Relaxed structures: Pnma Ca2Ge(001) on F-43m GaAs(111)B

3 cells of Ca2Ge(001) on 8 of GaAs(111)B, with [100] along [10-1]; the film is strained by +4.9% and −4.3% in the plane and +0.6% along its normal. The learned potential PET-MAD placed the film on the substrate, for up to three pairs of terminations. DFT then relaxed up to 6 Å on each side of the interface, with the rest of the substrate held and the rest of the film rigid, and the same atoms of each slab alone.

The interface (56 As, 60 Ca, 56 Ga and 30 Ge atoms), relaxed in r2SCAN+rVV10:
202
Lattice="7.9899 0 0 0 13.8389 0 0 0 57.6" pbc="T T F"
Ga 3.992 2.481 7.202
Ga 2.153 5.671 7.198
Ga 5.836 5.673 7.203
Ga 7.987 9.4 7.202
Ga 1.841 12.592 7.203
Ga 6.148 12.59 7.198
As 7.987 0.291 7.286
As 1.741 3.31 7.283
As 6.244 3.308 7.285
As 0 6.915 7.346
As 3.992 7.21 7.286
As 2.249 10.227 7.285
As 5.736 10.229 7.283
As 3.995 13.834 7.346
Ga 0.002 0.004 9.768
Ga 3.998 -0.001 9.842
Ga 1.993 3.455 9.765
Ga 5.999 3.454 9.767
Ga 0.003 6.918 9.842
Ga 3.997 6.924 9.768
Ga 2.004 10.374 9.767
Ga 5.988 10.374 9.765
As 1.993 1.155 10.632
As 6.001 1.155 10.633
As 0.002 4.604 10.632
As 3.996 4.611 10.622
As 2.006 8.074 10.633
As 5.988 8.075 10.632
As 0.001 11.53 10.622
As 3.997 11.524 10.632
Ga 1.998 1.153 13.069
Ga 5.992 1.153 13.069
Ga 0 4.613 13.069
Ga 3.995 4.613 13.069
Ga 1.998 8.073 13.069
Ga 5.992 8.073 13.069
Ga 0 11.532 13.069
Ga 3.995 11.532 13.069
As 0 2.307 13.884
As 3.995 2.307 13.884
As 1.998 5.766 13.884
As 5.992 5.766 13.884
As 0 9.226 13.884
As 3.995 9.226 13.884
As 1.998 12.686 13.884
As 5.992 12.686 13.884
Ga 0 2.307 16.331
Ga 3.995 2.307 16.331
Ga 1.998 5.766 16.331
Ga 5.992 5.766 16.331
Ga 0 9.226 16.331
Ga 3.995 9.226 16.331
Ga 1.998 12.686 16.331
Ga 5.992 12.686 16.331
As 0 0 17.146
As 3.995 0 17.146
As 1.998 3.46 17.146
As 5.992 3.46 17.146
As 0 6.919 17.146
As 3.995 6.919 17.146
As 1.998 10.379 17.146
As 5.992 10.379 17.146
Ga 0 0 19.592
Ga 3.995 0 19.592
Ga 1.998 3.46 19.592
Ga 5.992 3.46 19.592
Ga 0 6.919 19.592
Ga 3.995 6.919 19.592
Ga 1.998 10.379 19.592
Ga 5.992 10.379 19.592
As 1.998 1.153 20.408
As 5.992 1.153 20.408
As 0 4.613 20.408
As 3.995 4.613 20.408
As 1.998 8.073 20.408
As 5.992 8.073 20.408
As 0 11.532 20.408
As 3.995 11.532 20.408
Ga 1.998 1.153 22.854
Ga 5.992 1.153 22.854
Ga 0 4.613 22.854
Ga 3.995 4.613 22.854
Ga 1.998 8.073 22.854
Ga 5.992 8.073 22.854
Ga 0 11.532 22.854
Ga 3.995 11.532 22.854
As 0.015 2.293 23.592
As 5.983 5.767 23.644
As 3.989 9.207 23.647
As 7.988 9.248 23.64
As 3.994 2.307 23.714
As 1.996 5.757 23.659
As 5.996 12.693 23.693
As 1.989 12.699 23.758
Ga 0.067 2.183 25.984
Ga 1.921 5.775 26.099
Ga 5.87 5.807 26.076
Ga 3.891 9.198 26.084
Ga 7.98 9.357 26.075
Ga 5.927 12.599 26.136
Ga 4.085 2.197 26.181
Ga 2.049 12.609 26.273
As 6.149 3.478 26.841
As 7.892 7.017 26.776
As 2.012 3.447 27.023
As 5.886 10.276 27.01
As 3.89 6.862 27.091
As 1.995 10.324 27.122
As 7.953 13.813 27.127
As 4.032 13.81 27.206
Ga 0.141 3.343 28.71
Ga 0.752 7.612 28.986
Ca 5.704 7.7 29.245
Ca 5.776 12.07 29.273
Ca 5.314 2.952 29.512
Ge 7.667 0.824 29.568
Ca 2.683 5.486 29.8
Ca 2.736 0.495 29.877
Ca 2.65 9.75 29.996
Ge 7.557 5.228 30.215
Ge 7.64 9.774 30.279
Ca 0.551 12.135 31.575
Ca 0.537 2.859 31.66
Ge 3.525 2.857 31.838
Ca 0.589 7.473 31.777
Ge 3.598 12.151 31.797
Ge 3.656 7.493 31.902
Ca 5.629 0.55 32.427
Ca 5.683 5.223 32.491
Ca 5.747 9.759 32.502
Ca 1.859 5.171 33.831
Ca 1.823 9.798 33.793
Ca 1.855 0.545 33.914
Ge 7.601 2.858 34.432
Ge 7.601 7.471 34.432
Ge 7.601 12.084 34.432
Ca 4.463 2.866 34.766
Ca 4.463 7.479 34.766
Ca 4.463 12.092 34.766
Ca 6.854 0.549 36.098
Ca 6.854 5.162 36.098
Ca 6.854 9.775 36.098
Ge 3.717 0.558 36.433
Ge 3.717 5.171 36.433
Ge 3.717 9.784 36.433
Ca 1.495 2.854 37.012
Ca 1.495 7.467 37.012
Ca 1.495 12.08 37.012
Ca 5.493 2.849 38.377
Ca 5.493 7.462 38.377
Ca 5.493 12.075 38.377
Ge 7.713 0.558 38.956
Ge 7.713 5.171 38.956
Ge 7.713 9.784 38.956
Ca 2.86 0.551 39.293
Ca 2.86 5.164 39.293
Ca 2.86 9.776 39.293
Ca 0.467 2.867 40.627
Ca 0.467 7.48 40.627
Ca 0.467 12.093 40.627
Ge 3.603 2.857 40.959
Ge 3.603 7.47 40.959
Ge 3.603 12.083 40.959
Ca 5.822 0.562 41.541
Ca 5.822 5.175 41.541
Ca 5.822 9.788 41.541
Ca 1.827 0.567 42.906
Ca 1.827 5.179 42.906
Ca 1.827 9.792 42.906
Ge 7.601 2.858 43.486
Ge 7.601 7.471 43.486
Ge 7.601 12.084 43.486
Ca 4.463 2.866 43.82
Ca 4.463 7.479 43.82
Ca 4.463 12.092 43.82
Ca 6.854 0.549 45.151
Ca 6.854 5.162 45.151
Ca 6.854 9.775 45.151
Ge 3.717 0.558 45.487
Ge 3.717 5.171 45.487
Ge 3.717 9.784 45.487
Ca 1.521 2.861 46.069
Ca 1.521 7.474 46.069
Ca 1.521 12.087 46.069
Ca 5.488 2.857 47.419
Ca 5.488 7.47 47.419
Ca 5.488 12.083 47.419
Ge 7.664 0.551 48.115
Ge 7.664 5.163 48.115
Ge 7.664 9.776 48.115
Ca 2.758 0.552 48.294
Ca 2.758 5.165 48.294
Ca 2.758 9.778 48.294
Ca 0.635 2.855 49.8
Ge 3.665 2.858 49.807
Ca 0.635 7.468 49.8
Ge 3.665 7.471 49.807
Ca 0.635 12.081 49.8
Ge 3.665 12.084 49.807
Ca 5.347 0.552 50.424
Ca 5.347 5.165 50.424
Ca 5.347 9.778 50.424

The strained slab of Pnma Ca2Ge(001) alone (60 Ca and 30 Ge atoms), relaxed in r2SCAN+rVV10:
90
Lattice="7.9899 0 0 0 13.8389 0 0 0 34.56" pbc="T T F"
Ca 5.962 2.858 6.832
Ca 5.962 7.472 6.834
Ca 5.961 12.084 6.835
Ca 2.688 0.553 7.442
Ge 7.639 0.552 7.441
Ca 2.688 5.166 7.442
Ge 7.639 5.164 7.441
Ca 2.688 9.779 7.443
Ge 7.639 9.777 7.442
Ca 0.564 2.858 8.955
Ca 0.564 7.47 8.956
Ca 0.564 12.084 8.955
Ge 3.644 2.86 9.121
Ge 3.644 7.472 9.121
Ge 3.645 12.086 9.121
Ca 5.81 0.553 9.803
Ca 5.809 5.165 9.803
Ca 5.811 9.778 9.805
Ca 1.777 0.548 11.204
Ca 1.778 5.161 11.204
Ca 1.778 9.774 11.204
Ge 7.575 2.851 11.757
Ge 7.575 7.464 11.757
Ge 7.575 12.077 11.757
Ca 4.438 2.859 12.091
Ca 4.438 7.472 12.091
Ca 4.438 12.085 12.091
Ca 6.828 0.542 13.422
Ca 6.828 5.155 13.422
Ca 6.828 9.768 13.422
Ge 3.691 0.551 13.758
Ge 3.691 5.164 13.758
Ge 3.691 9.777 13.758
Ca 1.47 2.847 14.337
Ca 1.47 7.46 14.337
Ca 1.47 12.073 14.337
Ca 5.467 2.842 15.702
Ca 5.467 7.455 15.702
Ca 5.467 12.068 15.702
Ge 7.687 0.55 16.281
Ge 7.687 5.163 16.281
Ge 7.687 9.776 16.281
Ca 2.834 0.543 16.618
Ca 2.834 5.156 16.618
Ca 2.834 9.769 16.618
Ca 0.441 2.86 17.952
Ca 0.441 7.473 17.952
Ca 0.441 12.086 17.952
Ge 3.578 2.85 18.284
Ge 3.578 7.463 18.284
Ge 3.578 12.076 18.284
Ca 5.796 0.555 18.865
Ca 5.796 5.168 18.865
Ca 5.796 9.781 18.865
Ca 1.801 0.559 20.23
Ca 1.801 5.172 20.23
Ca 1.801 9.785 20.23
Ge 7.575 2.851 20.811
Ge 7.575 7.464 20.811
Ge 7.575 12.077 20.811
Ca 4.438 2.859 21.145
Ca 4.438 7.472 21.145
Ca 4.438 12.085 21.145
Ca 6.828 0.542 22.476
Ca 6.828 5.155 22.476
Ca 6.828 9.768 22.476
Ge 3.691 0.551 22.812
Ge 3.691 5.164 22.812
Ge 3.691 9.777 22.812
Ca 1.495 2.854 23.394
Ca 1.495 7.467 23.394
Ca 1.495 12.08 23.394
Ca 5.462 2.85 24.744
Ca 5.462 7.463 24.744
Ca 5.462 12.076 24.744
Ge 7.638 0.543 25.44
Ge 7.638 5.156 25.44
Ge 7.638 9.769 25.44
Ca 2.732 0.545 25.619
Ca 2.732 5.158 25.619
Ca 2.732 9.771 25.619
Ca 0.61 2.848 27.125
Ge 3.639 2.851 27.132
Ca 0.61 7.461 27.125
Ge 3.639 7.464 27.132
Ca 0.61 12.074 27.125
Ge 3.639 12.077 27.132
Ca 5.321 0.545 27.749
Ca 5.321 5.158 27.749
Ca 5.321 9.771 27.749

The interface (56 As, 60 Ca, 56 Ga and 30 Ge atoms), relaxed in r2SCAN+rVV10:
202
Lattice="7.9899 0 0 0 13.8389 0 0 0 60.48" pbc="T T F"
As 5.987 5.761 7.891
As 1.992 12.681 7.891
Ga 5.987 3.704 9.449
Ga 1.992 10.624 9.449
Ga 4.208 6.794 9.457
Ga 7.767 6.79 9.459
Ga 0.213 13.713 9.457
Ga 3.772 13.71 9.459
As 5.984 1.148 9.977
As 1.989 8.068 9.977
Ga 1.994 3.463 10.332
Ga 5.989 10.382 10.332
As 1.994 1.129 10.597
As 4.017 4.624 10.6
As 7.96 4.619 10.597
As 5.988 8.049 10.597
As 0.022 11.543 10.6
As 3.965 11.538 10.597
Ga 5.992 1.155 12.695
Ga 1.997 8.075 12.695
Ga 1.997 1.166 13.018
Ga 0.011 4.606 13.018
Ga 3.985 4.607 13.022
Ga 5.992 8.085 13.018
Ga 4.006 11.526 13.018
Ga 7.98 11.526 13.022
As 0 2.307 13.753
As 3.995 2.307 13.753
As 1.998 5.766 13.753
As 5.992 5.766 13.753
As 0 9.226 13.753
As 3.995 9.226 13.753
As 1.998 12.686 13.753
As 5.992 12.686 13.753
Ga 0 2.307 16.199
Ga 3.995 2.307 16.199
Ga 1.998 5.766 16.199
Ga 5.992 5.766 16.199
Ga 0 9.226 16.199
Ga 3.995 9.226 16.199
Ga 1.998 12.686 16.199
Ga 5.992 12.686 16.199
As 0 0 17.015
As 3.995 0 17.015
As 1.998 3.46 17.015
As 5.992 3.46 17.015
As 0 6.919 17.015
As 3.995 6.919 17.015
As 1.998 10.379 17.015
As 5.992 10.379 17.015
Ga 0 0 19.461
Ga 3.995 0 19.461
Ga 1.998 3.46 19.461
Ga 5.992 3.46 19.461
Ga 0 6.919 19.461
Ga 3.995 6.919 19.461
Ga 1.998 10.379 19.461
Ga 5.992 10.379 19.461
As 1.998 1.153 20.276
As 5.992 1.153 20.276
As 0 4.613 20.276
As 3.995 4.613 20.276
As 1.998 8.073 20.276
As 5.992 8.073 20.276
As 0 11.532 20.276
As 3.995 11.532 20.276
Ga 1.998 1.153 22.723
Ga 5.992 1.153 22.723
Ga 0 4.613 22.723
Ga 3.995 4.613 22.723
Ga 1.998 8.073 22.723
Ga 5.992 8.073 22.723
Ga 0 11.532 22.723
Ga 3.995 11.532 22.723
As 0 2.307 23.538
As 3.995 2.307 23.538
As 1.998 5.766 23.538
As 5.992 5.766 23.538
As 0 9.226 23.538
As 3.995 9.226 23.538
As 1.998 12.686 23.538
As 5.992 12.686 23.538
Ga 2.002 5.755 25.909
Ga 6.011 5.846 25.95
Ga 0.012 2.311 25.977
Ga 3.962 2.277 25.975
Ga 3.965 9.287 26.008
Ga 2.066 12.643 26.022
Ga 5.92 12.702 26.028
Ga 0.094 9.301 26.071
As 5.974 3.518 26.671
As 0.062 6.93 26.714
As 3.971 6.927 26.722
As 0.015 13.82 26.72
As 1.986 3.492 26.768
As 6.003 10.372 26.842
As 3.958 0.041 26.945
As 2.075 10.422 27.118
Ga 5.489 3.404 28.988
Ga 7.922 0.105 29.108
Ga 0.3 6.388 29.069
Ga 4.031 6.723 29.121
Ga 1.675 3.881 29.159
Ga 5.601 10.02 29.252
Ga 3.822 13.723 29.511
Ga 2.859 10.337 29.761
As 6.189 7.577 29.877
As 5.95 1.319 29.958
As 1.803 1.523 30.132
As 2.074 7.857 30.158
As 3.818 4.577 30.263
As 7.47 11.747 30.341
Ca 7.622 4.585 31.595
Ca 7.627 9.109 31.709
Ge 1.519 11.496 31.815
Ca 4.811 11.703 31.903
Ca 7.509 0.214 32.051
Ca 4.6 2.369 32.253
Ca 4.65 6.899 32.268
Ge 1.57 6.946 32.446
Ge 1.502 2.272 32.507
Ca 2.59 4.626 33.765
Ca 2.508 9.357 33.782
Ca 2.498 13.713 33.808
Ge 5.607 4.625 34.112
Ge 5.487 9.34 34.06
Ge 5.428 13.797 34.176
Ca 7.604 11.478 34.638
Ca 7.721 6.929 34.7
Ca 7.728 2.395 34.798
Ca 3.828 2.287 36.023
Ca 3.813 6.962 36.003
Ca 3.896 11.557 36.104
Ge 1.589 0.025 36.618
Ge 1.589 4.638 36.618
Ge 1.589 9.251 36.618
Ca 6.441 0.016 36.952
Ca 6.441 4.629 36.952
Ca 6.441 9.242 36.952
Ca 0.842 2.333 38.283
Ca 0.842 6.946 38.283
Ca 0.842 11.559 38.283
Ge 5.695 2.325 38.619
Ge 5.695 6.938 38.619
Ge 5.695 11.551 38.619
Ca 3.473 0.028 39.198
Ca 3.473 4.641 39.198
Ca 3.473 9.254 39.198
Ca 7.471 0.033 40.563
Ca 7.471 4.646 40.563
Ca 7.471 9.259 40.563
Ge 1.701 2.325 41.142
Ge 1.701 6.938 41.142
Ge 1.701 11.551 41.142
Ca 4.838 2.332 41.478
Ca 4.838 6.945 41.478
Ca 4.838 11.558 41.478
Ca 2.445 0.015 42.812
Ca 2.445 4.628 42.812
Ca 2.445 9.241 42.812
Ge 5.581 0.025 43.144
Ge 5.581 4.638 43.144
Ge 5.581 9.251 43.144
Ca 7.799 2.32 43.726
Ca 7.799 6.933 43.726
Ca 7.799 11.546 43.726
Ca 3.805 2.316 45.091
Ca 3.805 6.929 45.091
Ca 3.805 11.542 45.091
Ge 1.589 0.025 45.672
Ge 1.589 4.638 45.672
Ge 1.589 9.251 45.672
Ca 6.441 0.016 46.005
Ca 6.441 4.629 46.005
Ca 6.441 9.242 46.005
Ca 0.842 2.333 47.337
Ca 0.842 6.946 47.337
Ca 0.842 11.559 47.337
Ge 5.695 2.325 47.672
Ge 5.695 6.938 47.672
Ge 5.695 11.551 47.672
Ca 3.499 0.022 48.255
Ca 3.499 4.635 48.255
Ca 3.499 9.248 48.255
Ca 7.466 0.026 49.604
Ca 7.466 4.638 49.604
Ca 7.466 9.252 49.604
Ge 1.652 2.332 50.3
Ge 1.652 6.945 50.3
Ge 1.652 11.558 50.3
Ca 4.736 2.33 50.479
Ca 4.736 6.943 50.479
Ca 4.736 11.556 50.479
Ca 2.613 0.027 51.986
Ge 5.643 0.024 51.993
Ca 2.613 4.64 51.986
Ge 5.643 4.637 51.993
Ca 2.613 9.253 51.986
Ge 5.643 9.25 51.993
Ca 7.325 2.33 52.61
Ca 7.325 6.943 52.61
Ca 7.325 11.556 52.61
